Relaxed crystal structures

V4FeGe3 (I4/mcm), relaxed in r2SCAN:
{"group": "I4/mcm", "cell": {"a": 9.605, "c": 4.802}, "sites": [["Fe", "4b", 0, 0.5, 0.25], ["V", "16k", 0.0795, 0.2252, 0], ["Ge", "4a", 0, 0, 0.25], ["Ge", "8h", 0.1615, 0.6615, 0]]}
